Relaxed crystal structures

Bi2Ni2S5 (P63/mmc), relaxed in r2SCAN+rVV10:
{"group": "P6_3/mmc", "cell": {"a": 3.751, "c": 31.434}, "sites": [["Bi", "4f", "1/3", "2/3", 0.1849], ["Ni", "4f", "1/3", "2/3", 0.0261], ["S", "2b", 0, 0, 0.25], ["S", "4e", 0, 0, 0.1333], ["S", "4f", "1/3", "2/3", 0.5429]]}

Bi2Ni2S5 (P42/m), relaxed in r2SCAN+rVV10:
{"group": "P4_2/m", "cell": {"a": 7.716, "c": 6.329}, "sites": [["Bi", "4j", 0.2659, 0.1198, 0], ["Ni", "4j", 0.3344, 0.5768, 0], ["S", "8k", 0.2326, 0.4013, 0.2485], ["S", "2e", 0, 0, 0.25]]}

Bi2Ni2S5 (P3), relaxed in r2SCAN+rVV10:
{"group": "P3", "cell": {"a": 6.936, "c": 36.487}, "sites": [["S", "1b", "1/3", "2/3", 0.002], ["S", "3d", 0.3341, 0.1629, 0.0028], ["Ni", "1a", 0, 0, 0.0392], ["Ni", "3d", 0.4952, -0.0125, 0.035], ["S", "1c", "2/3", "1/3", 0.0734], ["S", "3d", 0.1668, 0.3326, 0.0748], ["Ni", "1a", 0, 0, 0.1115], ["Ni", "3d", 0.5011, 0.0021, 0.1098], ["S", "1b", "1/3", "2/3", 0.1472], ["S", "3d", 0.3328, 0.1665, 0.1478], ["Ni", "1a", 0, 0, 0.1842], ["Ni", "3d", 0.499, -0.0013, 0.1831], ["S", "1c", "2/3", "1/3", 0.2191], ["S", "3d", 0.1699, 0.341, 0.2216], ["Ni", "1a", 0, 0, 0.2558], ["Ni", "3d", 0.5016, 0.0082, 0.2557], ["S", "3d", 0.3366, 0.1773, 0.2918], ["Bi", "1a", 0, 0, 0.3446], ["Bi", "1c", "2/3", "1/3", 0.3459], ["S", "3d", 0.3333, 0.002, 0.3897], ["Bi", "3d", 0.6662, -0.0005, 0.4411], ["S", "1a", 0, 0, 0.48], ["S", "1b", "1/3", "2/3", 0.4804], ["S", "1c", "2/3", "1/3", 0.48], ["S", "3d", 0.3333, 0.0002, 0.5564], ["Bi", "3d", 0.6666, -0.0001, 0.5959], ["S", "1a", 0, 0, 0.6469], ["S", "1b", "1/3", "2/3", 0.6469], ["S", "1c", "2/3", "1/3", 0.6469], ["Bi", "3d", 0.3333, 0, 0.6983], ["S", "3d", 0.6669, 0.0002, 0.7376], ["S", "1a", 0, 0, 0.814], ["S", "1b", "1/3", "2/3", 0.8135], ["S", "1c", "2/3", "1/3", 0.8141], ["Bi", "3d", 0.3333, -0.0006, 0.8531], ["S", "3d", 0.6699, 0.0054, 0.9041], ["Bi", "1a", 0, 0, 0.9503], ["Bi", "1c", "2/3", "1/3", 0.9477]]}

Bi2S3 (R-3m), no spin, relaxed in r2SCAN+rVV10:
{"group": "R-3m", "cell": {"a": 4.017, "c": 28.092}, "sites": [["Bi", "6c", 0, 0, 0.3997], ["S", "3a", 0, 0, 0], ["S", "6c", 0, 0, 0.216]]}

Bi2Ni2S5 (C2/m), relaxed in r2SCAN+rVV10:
{"group": "C2/m", "cell": {"a": 12.258, "b": 3.748, "c": 15.449, "beta": 92.83}, "sites": [["Ni", "2a", 0, 0, 0], ["Ni", "2d", 0, 0.5, 0.5], ["Ni", "4i", 0.4724, 0, 0.2096], ["Bi", "4i", 0.7403, 0, 0.1134], ["Bi", "4i", 0.2137, 0, 0.376], ["S", "4i", 0.3978, 0, 0.06], ["S", "4i", 0.087, 0, 0.1508], ["S", "4i", 0.8591, 0, 0.2528], ["S", "4i", 0.5581, 0, 0.3505], ["S", "4i", 0.13, 0, 0.5281]]}

Bi2S3 (P21/m), no spin, relaxed in r2SCAN+rVV10:
{"group": "P2_1/m", "cell": {"a": 5.766, "b": 4.039, "c": 11.379, "beta": 77.61}, "sites": [["Bi", "2e", -0.0013, 0.25, 0.1575], ["Bi", "2e", 0.2952, 0.75, 0.4157], ["S", "2e", 0.237, 0.75, 0.0371], ["S", "2e", 0.4103, 0.25, 0.2582], ["S", "2e", 0.868, 0.75, 0.3838]]}

Bi2Ni2S5 (P21/m), relaxed in r2SCAN+rVV10:
{"group": "P2_1/m", "cell": {"a": 5.858, "b": 3.742, "c": 66.689, "beta": 92.19}, "sites": [["S", "2e", 0.2636, 0.75, 0.0051], ["Bi", "2e", 0.0852, 0.25, 0.0268], ["S", "2e", 0.5345, 0.25, 0.0436], ["S", "2e", 0.062, 0.75, 0.066], ["Bi", "2e", 0.4967, 0.75, 0.0714], ["Bi", "2e", 0.9831, 0.25, 0.1003], ["S", "2e", 0.4177, 0.25, 0.1061], ["S", "2e", 0.9448, 0.75, 0.1283], ["Bi", "2e", 0.3924, 0.75, 0.1446], ["S", "2e", 0.2146, 0.25, 0.1665], ["S", "2e", 0.7426, 0.75, 0.177], ["Bi", "2e", 0.5579, 0.25, 0.1982], ["S", "2e", 0.0132, 0.25, 0.2155], ["S", "2e", 0.5362, 0.75, 0.2373], ["Bi", "2e", 0.9671, 0.75, 0.2429], ["Bi", "2e", 0.4415, 0.25, 0.2717], ["S", "2e", 0.8781, 0.25, 0.2787], ["S", "2e", 0.3915, 0.75, 0.2992], ["Bi", "2e", 0.8612, 0.75, 0.3147], ["S", "2e", 0.6984, 0.25, 0.3403], ["S", "2e", 0.1863, 0.75, 0.3447], ["Ni", "2e", 0.5315, 0.75, 0.3613], ["Ni", "2e", 0.0356, 0.25, 0.3612], ["S", "2e", 0.3799, 0.25, 0.3814], ["S", "2e", 0.8651, 0.75, 0.3817], ["Ni", "2e", 0.5451, 0.75, 0.4015], ["Ni", "2e", 0.0412, 0.25, 0.4007], ["S", "2e", 0.717, 0.25, 0.421], ["S", "2e", 0.2152, 0.75, 0.4206], ["Ni", "2e", 0.5604, 0.75, 0.4406], ["Ni", "2e", 0.0611, 0.25, 0.4404], ["S", "2e", 0.405, 0.25, 0.4602], ["S", "2e", 0.9055, 0.75, 0.4603], ["Ni", "2e", 0.58, 0.75, 0.4801], ["Ni", "2e", 0.0796, 0.25, 0.48], ["S", "2e", 0.75, 0.25, 0.5]]}

Bi2Ni2S5 (C2/m), relaxed in r2SCAN+rVV10:
{"group": "C2/m", "cell": {"a": 11.794, "b": 3.745, "c": 16.257, "beta": 92.16}, "sites": [["Ni", "2a", 0, 0, 0], ["Ni", "2d", 0, 0.5, 0.5], ["Ni", "4i", 0.7322, 0, 0.0922], ["Bi", "4i", 0.4653, 0, 0.1971], ["Bi", "4i", 0.2212, 0, 0.3795], ["S", "4i", 0.3609, 0, 0.0436], ["S", "4i", 0.1094, 0, 0.1199], ["S", "4i", 0.8097, 0, 0.2304], ["S", "4i", 0.5573, 0, 0.3623], ["S", "4i", 0.132, 0, 0.5273]]}

Bi2Ni2S5 (C2/m), relaxed in r2SCAN+rVV10:
{"group": "C2/m", "cell": {"a": 11.761, "b": 3.774, "c": 9.873, "beta": 121.67}, "sites": [["S", "2a", 0, 0, 0], ["Ni", "4i", 0.3978, 0, 0.0867], ["S", "4i", 0.804, 0, 0.1527], ["S", "4i", 0.5873, 0, 0.3516], ["Bi", "4i", 0.2295, 0, 0.307]]}

Bi4Ni3S9 (C2/m), relaxed in r2SCAN+rVV10:
{"group": "C2/m", "cell": {"a": 11.933, "b": 3.79, "c": 14.928, "beta": 79.68}, "sites": [["S", "2a", 0, 0, 0], ["Ni", "4i", 0.347, 0, 0.0526], ["Ni", "2c", 0, 0, 0.5], ["S", "4i", 0.7168, 0, 0.0876], ["S", "4i", 0.3889, 0, 0.2037], ["Bi", "4i", 0.0532, 0, 0.1704], ["S", "4i", 0.1007, 0, 0.3501], ["S", "4i", 0.6234, 0, 0.5317], ["Bi", "4i", 0.7571, 0, 0.3681]]}

Bi2Ni2S5 (Cmc21), relaxed in r2SCAN+rVV10:
{"group": "Cmc2_1", "cell": {"a": 3.773, "b": 11.925, "c": 15.786}, "sites": [["S", "4a", 0, 0.1296, 0], ["Ni", "4a", 0, 0.4935, 0.0578], ["Ni", "4a", 0, 0.7728, 0.9636], ["S", "4a", 0, 0.8696, 0.0928], ["S", "4a", 0, 0.4006, 0.931], ["S", "4a", 0, 0.566, 0.1963], ["S", "4a", 0, 0.6958, 0.828], ["Bi", "4a", 0, 0.2232, 0.1663], ["Bi", "4a", 0, 0.0306, 0.8409]]}

Bi2Ni2S5 (C2/m), relaxed in r2SCAN+rVV10:
{"group": "C2/m", "cell": {"a": 11.752, "b": 3.738, "c": 32.954, "beta": 91.99}, "sites": [["Ni", "2a", 0, 0, 0], ["Ni", "4i", 0.736, 0, 0.0422], ["Ni", "4i", 0.4655, 0, 0.0873], ["Ni", "4i", 0.2336, 0, 0.2896], ["Ni", "2c", 0, 0, 0.5], ["Bi", "4i", 0.1998, 0, 0.1399], ["Bi", "4i", 0.9542, 0, 0.2295], ["Bi", "4i", 0.5145, 0, 0.3484], ["Bi", "4i", 0.2738, 0, 0.4432], ["S", "4i", 0.3689, 0, 0.0201], ["S", "4i", 0.0979, 0, 0.0634], ["S", "4i", 0.8441, 0, 0.1017], ["S", "4i", 0.5433, 0, 0.156], ["S", "4i", 0.2896, 0, 0.2212], ["S", "4i", 0.8652, 0, 0.3026], ["S", "4i", 0.6008, 0, 0.2758], ["S", "4i", 0.1768, 0, 0.3576], ["S", "4i", 0.9286, 0, 0.4279], ["S", "4i", 0.6232, 0, 0.484]]}

Bi2Ni2S5 (C2/m), relaxed in r2SCAN+rVV10:
{"group": "C2/m", "cell": {"a": 11.922, "b": 3.771, "c": 16.692, "beta": 71.95}, "sites": [["S", "2a", 0, 0, 0], ["S", "2d", 0, 0.5, 0.5], ["Ni", "4i", 0.3479, 0, 0.0419], ["Ni", "4i", 0.0315, 0, 0.1337], ["S", "4i", 0.6918, 0, 0.0902], ["S", "4i", 0.3928, 0, 0.1637], ["S", "4i", 0.0504, 0, 0.2674], ["S", "4i", 0.2518, 0, 0.3937], ["Bi", "4i", 0.7191, 0, 0.2532], ["Bi", "4i", 0.8924, 0, 0.4307]]}

Bi2Ni2S5 (P-3), relaxed in r2SCAN+rVV10:
{"group": "P-3", "cell": {"a": 6.881, "c": 33.182}, "sites": [["Ni", "1a", 0, 0, 0], ["Ni", "3e", 0.5, 0, 0], ["S", "2d", "2/3", "1/3", 0.0402], ["S", "6g", 0.1695, 0.3409, 0.0407], ["Ni", "2c", 0, 0, 0.0795], ["Ni", "6g", 0.5006, 0.0156, 0.0804], ["S", "6g", 0.3234, 0.1802, 0.1189], ["Ni", "2c", 0, 0, 0.1713], ["Bi", "2d", "2/3", "1/3", 0.1761], ["S", "6g", 0.2992, -0.005, 0.2134], ["Bi", "6g", 0.6658, -0.0032, 0.2713], ["S", "2c", 0, 0, 0.3147], ["S", "2d", "1/3", "2/3", 0.3157], ["S", "2d", "2/3", "1/3", 0.3145], ["S", "6g", 0.3333, 0.0003, 0.3995], ["Bi", "6g", 0.6667, 0.0001, 0.4433], ["S", "1b", 0, 0, 0.5], ["S", "2d", "1/3", "2/3", 0.5001]]}

Bi2Ni2S5 (C2/m), relaxed in r2SCAN:
{"group": "C2/m", "cell": {"a": 11.872, "b": 3.761, "c": 16.444, "beta": 92.14}, "sites": [["Ni", "2a", 0, 0, 0], ["Ni", "2d", 0, 0.5, 0.5], ["Ni", "4i", 0.7308, 0, 0.0919], ["Bi", "4i", 0.4629, 0, 0.1958], ["Bi", "4i", 0.2182, 0, 0.3812], ["S", "4i", 0.3609, 0, 0.0445], ["S", "4i", 0.1082, 0, 0.1185], ["S", "4i", 0.8093, 0, 0.2284], ["S", "4i", 0.5572, 0, 0.3628], ["S", "4i", 0.1319, 0, 0.5271]]}

Bi2Ni2S5 (P-1), relaxed in r2SCAN+rVV10:
{"group": "P-1", "cell": {"a": 4.17, "b": 5.892, "c": 30.561, "alpha": 93.57, "beta": 93.78, "gamma": 90.52}, "sites": [["Bi", "2i", 0.1631, 0.0325, 0.2946], ["Bi", "2i", 0.223, 0.0344, 0.4437], ["Bi", "2i", 0.3028, 0.4814, 0.6479], ["Bi", "2i", 0.3277, 0.4299, 0.7966], ["Ni", "2i", 0.1668, 0.9602, 0.8805], ["Ni", "2i", 0.2322, 0.4867, 0.9594], ["Ni", "2i", 0.2755, 0.0132, 0.04], ["Ni", "2i", 0.2756, 0.5389, 0.1197], ["S", "2i", 0, 0.7496, 0.9997], ["S", "2i", 0.0819, 0.301, 0.1621], ["S", "2i", 0.0835, 0.8058, 0.161], ["S", "2i", 0.1345, 0.5968, 0.2795], ["S", "2i", 0.2107, 0.4807, 0.407], ["S", "2i", 0.2529, 0.761, 0.5147], ["S", "2i", 0.3053, 0.0502, 0.6334], ["S", "2i", 0.3582, 0.9245, 0.7592], ["S", "2i", 0.4601, 0.2226, 0.9193], ["S", "2i", 0.4604, 0.724, 0.9186]]}

NiS (P42/mmc), no spin, relaxed in r2SCAN+rVV10:
{"group": "P4_2/mmc", "cell": {"a": 3.273, "c": 5.766}, "sites": [["Ni", "2c", 0, 0.5, 0], ["S", "2e", 0, 0, 0.25]]}
